Relaxed point defects in Cd4OS3 (Pmn21)

Each is one defect in a periodic cell, named by the atoms that it adds and removes. Nearby atoms may have rearranged, and its site needn't be the most stable one. Unless it was free, the lattice is the bulk crystal's, which may come from another functional.

Ag in place of one Cd atom (AgCd23O6S18, charge -1), relaxed in r2SCAN:
48
Lattice="0 6.9588 -6.5066 8.0312 0 -6.5066 -8.0312 -6.9588 -6.5066" pbc="T T T"
Cd 0.023 -1.244 -16.581
Cd 2.191 2.224 -16.289
S -2.044 -2.294 -15.556
S -0.004 1.092 -15.56
Cd 4.011 1.194 -13.342
Cd -4.027 1.254 -13.314
Cd 0.038 -6.081 -12.99
Cd -1.816 -2.262 -13.007
Ag 1.846 -2.232 -12.993
Cd 0.018 0.856 -13.024
Cd 6.186 4.718 -12.985
S -1.987 -4.697 -12.281
O -0.12 -1.153 -12.252
S -4.009 -1.096 -12.325
S -1.963 2.296 -12.286
S 1.992 2.287 -12.276
Cd 0.025 -1.259 -10.1
Cd -4.03 -0.897 -9.778
Cd 4.02 -0.881 -9.801
Cd -2.167 2.224 -9.753
Cd -5.845 -4.676 -9.714
Cd -2.177 -4.707 -9.733
Cd 2.178 2.229 -9.739
Cd 5.861 2.228 -9.738
Cd 4.009 6.089 -9.744
O -4.015 -5.744 -9.033
S -5.998 -2.27 -9.033
S -2.028 -2.281 -9.019
S 2.052 -2.297 -9.014
S 0.008 1.072 -9.028
O -4.003 1.203 -9.048
O 4.017 1.205 -9.037
S -2.038 4.661 -9.018
S 2.029 4.663 -9.016
Cd 4.012 1.223 -6.829
Cd -1.858 -2.218 -6.468
Cd 1.833 -2.248 -6.492
Cd -0.003 0.873 -6.494
Cd 1.84 4.719 -6.461
S -6.051 -4.67 -5.783
O 0.012 -1.214 -5.773
S -4.001 -1.082 -5.791
S 4.006 -1.09 -5.779
S -1.986 2.287 -5.774
S 1.984 2.274 -5.766
O -0.011 5.734 -5.788
Cd -0.004 -1.242 -3.566
S 0.007 1.075 -2.535

Ag in place of one Cd atom (AgCd23O6S18, charge +1), relaxed in r2SCAN:
48
Lattice="0 6.9588 -6.5066 8.0312 0 -6.5066 -8.0312 -6.9588 -6.5066" pbc="T T T"
Cd -0.06 -1.257 -16.555
Cd 2.009 1.741 -16.373
S -2.12 -2.317 -15.628
S -0.146 1.065 -15.465
Cd -3.961 1.223 -13.346
Cd 4.027 1.201 -13.303
Cd -1.868 -2.244 -13.113
Cd 0.015 -6.071 -13.004
Cd 1.882 -2.219 -13.014
Cd 0.089 0.905 -12.914
Cd 6.186 4.729 -12.907
O 0.022 -1.212 -12.56
S -1.933 -4.645 -12.282
S -4.013 -1.072 -12.298
S 2.033 2.39 -12.326
S -1.93 2.281 -12.231
Ag -0.577 -1.613 -10.545
Cd -2.616 2.403 -9.887
Cd -2.256 -4.687 -9.779
Cd -3.958 -0.995 -9.762
Cd 6.005 2.229 -9.836
Cd 2.365 2.262 -9.78
Cd 3.925 6.07 -9.771
Cd -5.828 -4.707 -9.725
Cd 4.038 -0.796 -9.718
O 4.187 1.279 -9.056
O -4.028 -5.777 -9.027
S -6.025 -2.273 -9.047
S 1.654 -1.391 -8.953
S 0.65 0.47 -8.96
O -4.116 1.143 -9.02
S -2.114 4.641 -8.961
S 1.976 4.612 -8.993
S -2.07 -2.344 -8.867
Cd 4.078 1.285 -6.855
Cd 1.84 -2.141 -6.458
Cd -1.817 -2.208 -6.383
Cd 0.129 0.869 -6.435
Cd 1.833 4.739 -6.445
S -1.901 2.247 -5.896
S -5.995 -4.649 -5.758
S 4.029 -1.037 -5.797
O -0.002 5.768 -5.758
O 0.001 -1.197 -5.687
S -4.014 -1.086 -5.726
S 2.063 2.319 -5.747
Cd -0.041 -1.272 -3.501
S 0.062 1.05 -2.52

Ag in place of one Cd atom (AgCd23O6S18, charge +3), loosely relaxed in r2SCAN:
48
Lattice="0 6.9588 -6.5066 8.0312 0 -6.5066 -8.0312 -6.9588 -6.5066" pbc="T T T"
Cd -0.354 -1.143 -16.802
Cd 2.096 2.448 -16.419
S 0.187 0.931 -15.579
S -2.008 -2.385 -15.507
Cd 3.952 1.286 -13.45
Cd -4.012 1.182 -13.437
Cd -0.004 -6.094 -13.061
Cd 0.032 0.846 -13.058
Cd 6.12 4.614 -13.125
Cd -1.78 -2.32 -12.981
Ag 1.673 -2.326 -12.527
S -4.049 -1.201 -12.449
S -2.013 2.136 -12.26
S -1.938 -4.702 -12.215
O -0.159 -1.135 -12.199
S 1.984 2.191 -12.225
Cd -4.163 -0.273 -10.27
Cd -0.167 -0.936 -10.077
Cd -5.822 -5.123 -9.807
Cd 5.719 2.176 -9.791
Cd 4.049 5.922 -9.822
Cd -2.039 -4.95 -9.731
Cd 2.117 2.236 -9.699
Cd -2.152 2.375 -9.73
O -3.938 -5.87 -9.12
O -4.087 1.471 -9.123
S 1.991 4.684 -9.073
Cd 3.727 -0.892 -9.043
S -2.052 -2.476 -8.879
S 1.663 -2.254 -8.923
S -0.08 1.216 -8.903
O 3.926 1.244 -8.922
S -4.085 -2.222 -8.466
Cd 3.982 1.401 -6.696
S -4.094 -1.319 -6.603
Cd 1.74 4.719 -6.564
Cd -0.034 0.866 -6.402
Cd 1.822 -2.323 -6.325
Cd -1.65 -2.428 -6.192
S -6.021 -4.747 -5.906
S 3.999 -1.06 -5.895
O -0.103 5.702 -5.9
S -2.079 2.226 -5.793
O 0.021 -1.204 -5.677
S 1.903 2.363 -5.693
Cd -0.02 -1.115 -3.462
S -2.174 -2.148 -2.676
S -0.056 1.213 -2.541

Ag in place of one Cd atom (AgCd23O6S18, charge +2, atomic moments summing to 0.7 μB), relaxed in r2SCAN:
48
Lattice="0 6.9588 -6.5066 8.0312 0 -6.5066 -8.0312 -6.9588 -6.5066" pbc="T T T"
Cd -0.021 -1.271 -16.582
Cd 2.033 1.658 -16.377
S -0.129 1.034 -15.455
Cd -3.964 1.2 -13.349
Cd 4.031 1.189 -13.33
Cd -1.86 -2.258 -13.175
Cd 1.896 -2.266 -13.072
Cd 0.014 -6.068 -13.017
Cd 0.076 0.849 -12.914
Cd 6.172 4.748 -12.914
O 0.047 -1.274 -12.483
S 2.013 2.363 -12.371
S -1.931 -4.633 -12.279
S -3.97 -1.098 -12.304
S -1.923 2.242 -12.227
Ag -0.433 -1.793 -10.504
Cd -2.616 2.413 -9.888
Cd 2.426 2.356 -9.857
Cd -2.236 -4.731 -9.775
Cd -3.881 -1.012 -9.785
Cd 4.011 -0.757 -9.791
Cd 5.999 2.241 -9.811
Cd 3.922 6.094 -9.828
Cd -5.819 -4.713 -9.721
S 5.918 4.669 -9.165
S -5.966 -2.266 -9.078
O 4.16 1.281 -9.068
O -4.017 -5.777 -9.031
S 1.478 -1.205 -8.976
O -4.082 1.103 -9.036
S -2.197 4.662 -8.962
S 1.985 4.656 -9.003
S -1.987 -2.37 -8.847
S 0.678 0.669 -8.813
Cd 4.061 1.319 -6.865
Cd 1.778 -2.155 -6.393
Cd 1.842 4.752 -6.45
Cd -1.831 -2.248 -6.331
Cd 0.083 0.901 -6.249
S 3.969 -1.033 -5.874
S -1.956 2.278 -5.867
S -4.031 -1.106 -5.765
O -0.007 5.768 -5.78
S -5.992 -4.667 -5.749
S 2.063 2.343 -5.733
O -0.036 -1.2 -5.647
Cd -0.088 -1.285 -3.444
S 0.058 1.064 -2.531

Ag in place of one Cd atom (AgCd47O12S36, atomic moments summing to 0.8 μB), relaxed in r2SCAN:
96
Lattice="8.0312 6.9588 -6.5066 -8.0312 6.9588 -6.5066 0 13.9175 6.5066" pbc="T T T"
Cd -0.013 12.653 -10.092
Cd 0.001 19.642 -10.082
S -2.045 11.614 -9.008
S 2.032 11.618 -9.015
S -0.001 14.964 -9.02
S 0.002 21.954 -9.04
Cd -4.082 8.188 -6.835
Cd 4.113 8.19 -6.818
Cd 4.005 15.147 -6.845
Cd -4.014 15.159 -6.829
Cd 0.008 7.85 -6.506
Cd -1.842 11.676 -6.477
Cd 1.839 11.672 -6.482
Cd 6.203 11.689 -6.49
Cd 0.002 14.782 -6.484
Cd -1.838 18.641 -6.476
Cd 1.841 18.635 -6.485
Cd 0.011 21.757 -6.497
S -2.017 9.232 -5.782
S 2.03 9.232 -5.784
S -6.136 9.29 -5.786
O 0 12.687 -5.773
S -4.017 12.839 -5.783
S 4.019 12.83 -5.794
S -1.976 16.202 -5.768
S 1.98 16.201 -5.769
O 0.004 19.662 -5.783
S -1.984 23.142 -5.768
S 1.992 23.157 -5.76
O -0.02 26.534 -5.764
S 6.163 9.259 -5.749
Cd -0.011 5.717 -3.575
Cd 0 12.673 -3.562
Cd 0.007 19.646 -3.573
Cd -4.027 6.066 -3.253
Cd 4.023 6.075 -3.255
Cd 4.016 13.033 -3.256
Cd -5.887 9.179 -3.231
Cd -2.189 9.19 -3.233
Cd 2.184 9.19 -3.234
Cd 5.876 9.191 -3.207
Cd -4.019 13.032 -3.241
Cd -5.85 16.144 -3.235
Cd 5.855 16.145 -3.242
Cd -2.173 16.156 -3.225
Cd 2.179 16.156 -3.227
Cd -4.025 19.995 -3.247
Cd 4.033 20 -3.248
Cd -2.18 23.103 -3.228
Cd 2.218 23.109 -3.222
S -0.004 8.045 -2.554
O -4.035 8.166 -2.551
S -2.041 4.661 -2.518
S 2.034 4.669 -2.536
O 4.026 8.168 -2.535
S -5.999 11.613 -2.521
S -2.038 11.618 -2.517
S 2.04 11.618 -2.52
S 5.999 11.626 -2.513
S 0.002 14.994 -2.535
O -4.009 15.122 -2.531
O 4.016 15.12 -2.539
S -5.992 18.568 -2.525
S -2.032 18.592 -2.519
S 2.045 18.59 -2.523
S 6.003 18.572 -2.537
S 0.016 21.968 -2.534
O -4.029 22.089 -2.53
O 4.059 22.088 -2.516
Cd 4.014 15.141 -0.328
Cd -4.006 15.155 -0.319
Cd 1.83 4.773 -0.006
Cd -0.01 7.857 -0.011
Cd -1.836 11.683 0.025
Cd 1.833 11.678 0.021
Cd 0.002 14.805 0.012
Cd -6.218 18.63 0.007
Cd 6.191 18.615 0
Cd -1.847 18.653 0.021
Cd 1.834 18.657 0.015
Ag 0.045 0.861 0.085
O -0.004 5.774 0.72
S -1.995 9.246 0.72
S 1.977 9.245 0.728
O 0 12.71 0.715
S -4.013 12.835 0.716
S 4.009 12.826 0.719
S -1.976 16.222 0.737
S 1.985 16.223 0.714
O -0.007 19.681 0.721
S -4.038 19.799 0.714
S 4.026 19.796 0.714
Cd 0.01 12.71 2.934
Cd -2.104 16.127 3.287
Cd 2.148 16.139 3.259
S 0.03 14.976 4.018
